Relaxed surfaces of InSc2As3O12 (Imma)

Miller indices refer to the conventional cell with roughly a = 20.3 Å, b = 6.8 Å, c = 6.2 Å. A slab's termination, or an adsorbate's site, needn't be the most stable one. Unless it was free, the lattice is the bulk crystal's, which may come from another functional.

A (100) slab (12 As, 4 In, 48 O and 8 Sc atoms), relaxed in r2SCAN with the first 44 atoms held:
72
Lattice="6.1486 0 0 0 6.7651 0 0 0 34.2972" pbc="T T F"
O 1.894 0.431 12.04
As 0.774 1.691 12.035
Sc 3.845 1.691 12.04
O 1.894 2.951 12.04
O 4.255 3.814 12.04
Sc 2.304 5.074 12.04
As 5.375 5.074 12.035
O 4.255 6.334 12.04
O 5.773 1.691 13.273
O 0.375 5.074 13.273
O 3.413 1.691 14.153
O 2.735 5.074 14.153
O 1.193 0.438 15.431
As 2.318 1.691 15.431
In 5.387 1.691 15.431
O 1.193 2.944 15.431
O 4.956 3.821 15.431
In 0.762 5.074 15.431
As 3.83 5.074 15.431
O 4.956 6.327 15.431
O 3.413 1.691 16.709
O 2.735 5.074 16.709
O 5.773 1.691 17.589
O 0.375 5.074 17.589
O 1.894 0.431 18.821
As 0.774 1.691 18.827
Sc 3.845 1.691 18.821
O 1.894 2.951 18.821
O 4.255 3.814 18.821
Sc 2.304 5.074 18.821
As 5.375 5.074 18.827
O 4.255 6.334 18.821
O 5.795 1.691 20.083
O 0.353 5.074 20.083
O 3.428 1.691 20.918
O 2.721 5.074 20.918
O 1.18 0.431 22.179
As 2.301 1.691 22.174
Sc 5.378 1.691 22.179
O 1.18 2.951 22.179
O 4.968 3.814 22.179
Sc 0.77 5.074 22.179
As 3.848 5.074 22.174
O 4.968 6.334 22.179
O 3.542 1.691 7.453
O 2.607 5.074 7.453
O 1.145 0.453 8.584
As 2.32 1.691 8.589
O 1.145 2.929 8.584
O 5.003 3.836 8.584
As 3.828 5.074 8.589
O 5.003 6.312 8.584
Sc 5.283 1.691 8.759
Sc 0.866 5.074 8.759
O 3.373 1.691 9.954
O 2.776 5.074 9.954
O 5.778 1.691 10.788
O 0.37 5.074 10.788
O 3.457 1.691 23.408
O 2.691 5.074 23.408
O 5.893 1.691 24.279
O 0.256 5.074 24.279
In 3.913 1.691 25.515
In 2.235 5.074 25.515
O 1.933 0.466 25.696
As 0.743 1.691 25.667
O 1.933 2.916 25.696
O 4.216 3.849 25.696
As 5.406 5.074 25.667
O 4.216 6.299 25.696
O 5.701 1.691 26.839
O 0.448 5.074 26.839

A (010) slab (24 As, 8 In, 96 O and 16 Sc atoms), relaxed in r2SCAN:
144
Lattice="6.1486 0 0 0 20.2772 0 0 0 27.5678" pbc="T T F"
O 1.093 0 7.395
O 1.981 10.139 7.395
O 2.002 3.401 7.494
O 1.072 6.738 7.494
O 1.072 13.539 7.494
O 2.002 16.876 7.494
As 2.295 0 8.56
O 3.461 1.247 8.553
O 5.727 2.186 8.596
As 0.786 3.398 8.632
As 2.288 6.741 8.632
O 3.495 7.953 8.596
O 5.762 8.891 8.553
As 0.78 10.139 8.56
O 5.762 11.386 8.553
O 3.495 12.324 8.596
As 2.288 13.537 8.632
As 0.786 16.879 8.632
O 5.727 18.092 8.596
O 3.461 19.03 8.553
In 5.456 0 8.727
O 5.762 4.636 8.655
O 3.461 5.502 8.655
In 3.767 10.139 8.727
O 3.461 14.775 8.655
O 5.762 15.641 8.655
Sc 3.753 3.384 8.813
Sc 5.47 6.755 8.813
Sc 5.47 13.522 8.813
Sc 3.753 16.894 8.813
O 1.274 0 9.936
O 1.801 10.139 9.936
O 1.83 3.366 9.999
O 1.244 6.773 9.999
O 1.244 13.504 9.999
O 1.83 16.911 9.999
O 4.967 0 10.833
O 4.256 10.139 10.833
O 4.236 3.376 10.851
O 4.987 6.762 10.851
O 4.987 13.515 10.851
O 4.236 16.901 10.851
In 0.783 0 12.071
As 3.839 0 12.092
O 2.743 1.278 12.096
O 0.364 2.152 12.103
Sc 2.285 3.385 12.089
As 5.373 3.394 12.105
O 0.341 4.655 12.091
O 2.733 5.483 12.091
As 3.85 6.744 12.105
Sc 0.789 6.754 12.089
O 2.71 7.986 12.103
O 0.332 8.86 12.096
In 2.291 10.139 12.071
As 5.384 10.139 12.092
O 0.332 11.417 12.096
O 2.71 12.291 12.103
Sc 0.789 13.523 12.089
As 3.85 13.533 12.105
O 2.733 14.794 12.091
O 0.341 15.622 12.091
Sc 2.285 16.892 12.089
As 5.373 16.883 12.105
O 0.364 18.125 12.103
O 2.743 18.999 12.096
O 4.961 0 13.345
O 4.262 10.139 13.345
O 4.257 3.394 13.363
O 4.966 6.744 13.363
O 4.966 13.533 13.363
O 4.257 16.883 13.363
O 1.187 0 14.223
O 1.891 3.394 14.204
O 1.183 6.744 14.204
O 1.887 10.139 14.223
O 1.183 13.533 14.204
O 1.891 16.883 14.204
As 2.31 0 15.476
In 5.366 0 15.497
O 3.406 1.278 15.472
O 5.784 2.152 15.465
As 0.776 3.394 15.463
Sc 3.864 3.385 15.479
O 5.807 4.655 15.477
O 3.415 5.483 15.477
As 2.298 6.744 15.463
Sc 5.359 6.754 15.479
O 3.439 7.986 15.465
O 5.817 8.86 15.472
As 0.765 10.139 15.476
In 3.857 10.139 15.497
O 5.817 11.417 15.472
O 3.439 12.291 15.465
As 2.298 13.533 15.463
Sc 5.359 13.523 15.479
O 3.415 14.794 15.477
O 5.807 15.622 15.477
As 0.776 16.883 15.463
Sc 3.864 16.892 15.479
O 5.784 18.125 15.465
O 3.406 18.999 15.472
O 1.182 0 16.735
O 1.913 3.376 16.716
O 1.161 6.762 16.716
O 1.892 10.139 16.735
O 1.161 13.515 16.716
O 1.913 16.901 16.716
O 4.875 0 17.632
O 4.318 3.366 17.569
O 4.905 6.773 17.569
O 4.348 10.139 17.632
O 4.905 13.504 17.569
O 4.318 16.911 17.569
In 0.692 0 18.84
Sc 2.396 3.384 18.754
Sc 0.679 6.755 18.754
In 2.382 10.139 18.84
Sc 0.679 13.522 18.754
Sc 2.396 16.894 18.754
As 5.362 3.398 18.936
O 0.387 4.636 18.913
O 2.688 5.502 18.913
As 3.86 6.741 18.936
As 3.86 13.537 18.936
O 2.688 14.775 18.913
O 0.387 15.641 18.913
As 5.362 16.879 18.936
As 3.854 0 19.008
O 2.688 1.247 19.015
O 0.421 2.186 18.972
O 2.653 7.953 18.972
O 0.387 8.891 19.015
As 5.369 10.139 19.008
O 0.387 11.386 19.015
O 2.653 12.324 18.972
O 0.421 18.092 18.972
O 2.688 19.03 19.015
O 4.147 3.401 20.074
O 5.076 6.738 20.074
O 5.076 13.539 20.074
O 4.147 16.876 20.074
O 5.055 0 20.173
O 4.168 10.139 20.173

A (100) slab (12 As, 4 In, 48 O and 8 Sc atoms), relaxed in r2SCAN:
72
Lattice="6.1486 0 0 0 6.7651 0 0 0 34.342" pbc="T T F"
O 3.541 1.691 7.471
O 2.608 5.074 7.471
O 1.143 0.453 8.605
As 2.317 1.691 8.604
O 1.143 2.929 8.605
O 5.006 3.836 8.605
As 3.832 5.074 8.604
O 5.006 6.312 8.605
Sc 5.284 1.691 8.79
Sc 0.865 5.074 8.79
O 3.386 1.691 9.958
O 2.763 5.074 9.958
O 5.79 1.691 10.832
O 0.358 5.074 10.832
O 1.867 0.435 12.109
As 0.747 1.691 12.109
In 3.813 1.691 12.097
O 1.867 2.948 12.109
O 4.282 3.817 12.109
In 2.336 5.074 12.097
As 5.402 5.074 12.109
O 4.282 6.33 12.109
O 5.801 1.691 13.383
O 0.347 5.074 13.383
O 3.445 1.691 14.257
O 2.703 5.074 14.257
O 1.179 0.431 15.494
As 2.299 1.691 15.498
Sc 5.376 1.691 15.493
O 1.179 2.951 15.494
O 4.969 3.814 15.494
Sc 0.772 5.074 15.493
As 3.849 5.074 15.498
O 4.969 6.334 15.494
O 3.428 1.691 16.752
O 2.72 5.074 16.752
O 5.794 1.691 17.59
O 0.354 5.074 17.59
O 1.895 0.431 18.848
As 0.775 1.691 18.844
Sc 3.846 1.691 18.849
O 1.895 2.951 18.848
O 4.254 3.814 18.848
Sc 2.302 5.074 18.849
As 5.373 5.074 18.844
O 4.254 6.334 18.848
O 5.777 1.691 20.085
O 0.371 5.074 20.085
O 3.421 1.691 20.959
O 2.727 5.074 20.959
O 1.207 0.435 22.233
As 2.327 1.691 22.233
In 5.41 1.691 22.245
O 1.207 2.948 22.233
O 4.941 3.817 22.233
In 0.738 5.074 22.245
As 3.821 5.074 22.233
O 4.941 6.33 22.233
O 3.433 1.691 23.51
O 2.716 5.074 23.51
O 5.837 1.691 24.384
O 0.312 5.074 24.384
Sc 3.939 1.691 25.552
Sc 2.21 5.074 25.552
O 1.932 0.453 25.737
As 0.757 1.691 25.738
O 1.932 2.929 25.737
O 4.217 3.836 25.737
As 5.391 5.074 25.738
O 4.217 6.312 25.737
O 5.682 1.691 26.871
O 0.467 5.074 26.871

A (110) slab (12 As, 4 In, 48 O and 8 Sc atoms), relaxed in r2SCAN with the first 34 atoms held:
72
Lattice="6.1486 0 0 3.0743 10.688 0 0 0 29.0457" pbc="T T F"
O 7.329 8.679 11.725
In 0.762 1.606 11.847
As 3.83 1.606 11.847
O 4.255 5.221 11.97
O 2.735 0.394 12.252
O 3.45 10.247 12.53
O 1.894 5.494 12.788
Sc 5.378 9.078 12.92
As 8.449 9.073 12.922
O 4.956 2.002 13.036
O 3.428 7.881 13.32
O 5.795 7.089 13.584
O 1.193 2.28 13.867
Sc 3.845 5.893 13.983
As 6.922 5.897 13.981
O 7.329 9.476 14.116
O 5.773 4.723 14.373
O 3.413 3.888 14.652
O 4.968 9.749 14.934
As 2.318 2.676 15.056
In 5.387 2.676 15.056
O 1.894 6.291 15.178
O 3.413 1.464 15.46
O 5.773 0.63 15.739
O 4.255 6.564 15.996
As 3.848 10.143 16.131
Sc 6.919 10.148 16.129
O 1.193 3.073 16.245
O 2.721 8.952 16.528
O 6.502 8.159 16.793
O 4.956 3.35 17.076
Sc 2.304 6.963 17.192
As 5.375 6.968 17.19
O 4.968 10.547 17.324
O 1.011 0.26 7.407
O 3.61 1.462 7.991
As 2.296 0.499 8.496
O 5.021 7.513 8.563
In 5.387 0.421 8.688
O 6.359 9.876 8.992
O 2.625 9.064 9.207
O 4.125 4.384 9.61
As 3.829 7.92 9.644
O 1.26 1.026 9.773
Sc 6.767 7.997 9.811
O 2.639 6.77 10.04
O 6.501 5.948 10.321
O 4.953 1.178 10.659
As 5.324 4.776 10.698
Sc 2.362 4.843 10.863
O 4.863 8.371 10.943
O 6.531 3.62 11.066
O 2.733 2.824 11.487
O 6.523 5.787 17.551
O 2.726 4.984 17.987
O 4.358 0.184 18.106
In 6.887 3.737 18.237
As 3.901 3.797 18.354
O 4.246 7.389 18.373
O 2.737 2.619 18.759
O 6.622 1.741 19.067
Sc 2.457 0.535 19.238
O 7.981 7.579 19.175
As 5.397 0.602 19.41
O 5.08 4.192 19.474
O 3.497 10.109 19.811
O 5.898 9.332 20.039
Sc 3.858 8.138 20.265
O 4.206 0.994 20.498
As 6.943 8.023 20.484
O 5.624 7.061 20.929
O 8.257 8.247 21.528

A (310) slab (18 As, 6 In, 72 O and 12 Sc atoms), relaxed in r2SCAN with the first 54 atoms held:
108
Lattice="6.1486 0 0 3.0743 14.3446 0 0 0 31.0312" pbc="T T F"
O 1.193 5.096 12.25
O 3.413 6.885 12.232
O 4.255 9.88 12.237
O 6.502 11.663 12.235
O 4.255 0.302 12.253
O 6.524 2.064 12.271
Sc 2.304 1.193 13.143
As 5.375 1.189 13.147
As 2.318 5.982 13.135
In 5.387 5.982 13.135
As 5.375 10.775 13.124
Sc 8.452 10.772 13.128
O 0.353 0.302 14.035
O 4.255 2.084 14.034
O 3.413 5.079 14.039
O 7.341 6.869 14.021
O 6.524 9.9 14
O 4.255 11.663 14.018
O 1.894 2.695 14.643
O 4.956 7.489 14.641
O 2.735 9.278 14.622
O 8.043 12.273 14.628
O 5.795 14.056 14.626
O 5.773 4.457 14.662
As 0.774 3.582 15.538
Sc 3.845 3.586 15.534
As 3.83 8.375 15.526
In 6.911 8.375 15.526
Sc 3.845 13.165 15.518
As 6.922 13.168 15.515
O 5.795 2.695 16.426
O 1.894 4.477 16.425
O 2.735 7.472 16.43
O 4.956 9.262 16.412
O 5.773 12.293 16.391
O 8.043 14.056 16.409
O 1.18 0.322 17.019
O 3.428 2.104 17.017
O 4.255 5.087 17.034
O 7.341 9.882 17.031
O 3.413 11.671 17.013
O 6.524 6.85 17.053
As 2.301 1.217 17.906
Sc 5.378 1.213 17.909
Sc 2.304 5.979 17.925
As 5.375 5.975 17.928
As 2.318 10.768 17.917
In 5.387 10.768 17.917
O 3.45 0.342 18.781
O 1.18 2.104 18.8
O 6.502 5.087 18.817
O 4.255 6.87 18.815
O 3.413 9.865 18.821
O 7.341 11.655 18.803
O 1.073 0.438 7.345
O 3.672 1.788 7.316
O 7.105 10.093 7.434
O 3.59 11.435 7.447
As 2.358 1.155 8.201
As 8.424 10.751 8.264
In 5.451 1.195 8.407
Sc 5.349 10.743 8.525
O 1.305 2.195 9.092
O 3.328 0.198 9.235
O 3.329 9.767 9.227
O 7.396 11.728 9.253
O 5.064 2.83 9.751
O 5.717 9.177 9.805
O 2.694 4.511 9.866
O 1.938 7.477 9.902
O 4.954 12.223 9.91
O 8.872 14.059 9.906
As 3.865 3.642 10.677
As 6.903 8.322 10.702
Sc 6.919 13.15 10.738
In 0.901 3.531 10.766
Sc 3.699 8.449 10.806
As 3.847 13.152 10.784
O 5.039 4.523 11.532
O 5.707 7.456 11.543
O 2.859 2.647 11.636
O 7.949 9.292 11.657
O 2.721 12.269 11.663
O 4.968 14.037 11.664
O 2.808 4.508 19.386
O 1.804 7.457 19.391
O 8.974 14.167 19.433
O 5.019 2.655 19.468
O 5.715 9.298 19.525
O 4.877 12.179 19.529
Sc 0.904 3.66 20.234
Sc 3.708 8.291 20.248
As 3.85 3.526 20.332
In 6.888 13.181 20.257
As 6.913 8.422 20.355
As 3.824 13.203 20.438
O 2.66 2.683 21.13
O 5.034 4.382 21.23
O 5.737 7.547 21.243
O 8.104 9.262 21.155
O 8.67 12.552 21.328
O 5.106 13.901 21.316
O 1.266 4.999 21.798
O 3.349 6.936 21.798
Sc 5.387 5.962 22.517
As 2.31 5.965 22.788
O 3.631 5.3 23.609
O 7.141 6.626 23.616
